Relaxed structures: P-6m2 NbN(10-10) on I4/mmm XeF2(101)

4 cells of NbN(10-10) on 2 of XeF2(101), with [1-213] along [010]; the film is strained by +0.8% and −1.9% in the plane and +0.4% along its normal. The learned potential PET-MAD placed the film on the substrate, for up to three pairs of terminations. DFT then relaxed up to 6 Å on each side of the interface, with the rest of the substrate held and the rest of the film rigid, and the same atoms of each slab alone.

The interface (24 F, 20 N, 20 Nb and 12 Xe atoms), relaxed in r2SCAN+rVV10:
76
Lattice="4.1127 0 0 0 8.1428 0 0 0 48" pbc="T T F"
F 2.031 3.409 7.421
F 4.088 7.48 7.421
Xe 2.036 1.685 8.478
Xe 4.092 5.757 8.478
F 4.098 4.013 9.52
F 2.041 8.084 9.52
F 4.107 1.534 11.036
F 2.05 5.605 11.036
Xe 2.052 3.882 12.108
Xe 4.108 7.954 12.108
F 2.056 2.16 13.172
F 0 6.231 13.172
F 0 3.657 14.678
F 2.056 7.728 14.678
Xe 0 1.911 15.7
Xe 2.056 5.983 15.7
F 0 0.166 16.721
F 2.056 4.237 16.721
F 2.056 1.663 18.228
F 0 5.734 18.228
Xe 0 3.989 19.249
Xe 2.056 8.06 19.249
F 0 2.243 20.271
F 2.056 6.314 20.271
F 2.056 3.74 21.777
F 0 7.811 21.777
Xe 2.022 2.007 22.807
Xe 0.025 6.081 22.809
F 1.984 0.269 23.826
F 0.057 4.347 23.841
F 2.294 5.866 25.307
F 3.803 1.761 25.367
Xe 1.804 4.32 26.536
Xe 0.318 0.24 26.572
F 1.189 2.79 27.846
F 1.101 6.892 27.863
N 1.127 0.843 29.709
N 3.195 2.884 29.71
N 1.128 4.91 29.706
N 3.182 6.957 29.709
Nb 1.129 2.88 30.2
Nb 1.125 6.953 30.189
Nb 3.18 0.849 30.308
Nb 3.186 4.918 30.307
N 0.098 5.929 32.049
N 0.098 1.858 32.052
N 2.168 3.909 32.052
N 2.168 7.979 32.052
Nb 2.16 1.864 32.888
Nb 0.105 3.9 32.888
Nb 2.16 5.936 32.887
Nb 0.105 7.97 32.887
N 1.133 0.846 34.602
N 3.19 2.881 34.602
N 1.133 4.917 34.602
N 3.19 6.953 34.602
Nb 3.188 0.846 35.461
Nb 1.131 2.882 35.461
Nb 3.188 4.918 35.461
Nb 1.131 6.954 35.461
N 0.101 1.866 37.166
N 2.157 3.901 37.166
N 0.101 5.937 37.166
N 2.157 7.973 37.166
Nb 2.158 1.865 38.035
Nb 0.101 3.901 38.035
Nb 2.158 5.937 38.035
Nb 0.101 7.972 38.035
N 1.131 0.847 39.714
N 3.188 2.883 39.714
N 1.131 4.918 39.714
N 3.188 6.954 39.714
Nb 3.19 0.851 40.58
Nb 1.134 2.887 40.58
Nb 3.19 4.923 40.58
Nb 1.134 6.958 40.58

The strained slab of P-6m2 NbN(10-10) alone (20 N and 20 Nb atoms), relaxed in r2SCAN+rVV10:
40
Lattice="4.1127 0 0 0 8.1428 0 0 0 24" pbc="T T F"
N 1.128 0.815 6.56
N 3.184 2.851 6.559
N 1.127 4.886 6.559
N 3.184 6.922 6.56
Nb 3.184 0.815 7.156
Nb 1.127 2.851 7.156
Nb 3.184 4.887 7.156
Nb 1.127 6.922 7.156
N 0.099 1.833 8.923
N 2.155 3.869 8.923
N 0.099 5.904 8.923
N 2.156 7.94 8.923
Nb 2.156 1.833 9.77
Nb 0.099 3.868 9.77
Nb 2.156 5.904 9.77
Nb 0.099 7.94 9.77
N 1.128 0.815 11.487
N 3.184 2.85 11.487
N 1.128 4.886 11.487
N 3.184 6.922 11.487
Nb 3.182 0.816 12.346
Nb 1.126 2.851 12.346
Nb 3.182 4.887 12.346
Nb 1.126 6.923 12.346
N 0.095 1.835 14.05
N 2.152 3.871 14.05
N 0.095 5.907 14.05
N 2.152 7.942 14.05
Nb 2.152 1.835 14.919
Nb 0.096 3.87 14.919
Nb 2.152 5.906 14.919
Nb 0.096 7.942 14.919
N 1.126 0.816 16.599
N 3.182 2.852 16.599
N 1.126 4.888 16.599
N 3.182 6.923 16.599
Nb 3.184 0.821 17.464
Nb 1.128 2.856 17.464
Nb 3.184 4.892 17.464
Nb 1.128 6.928 17.464
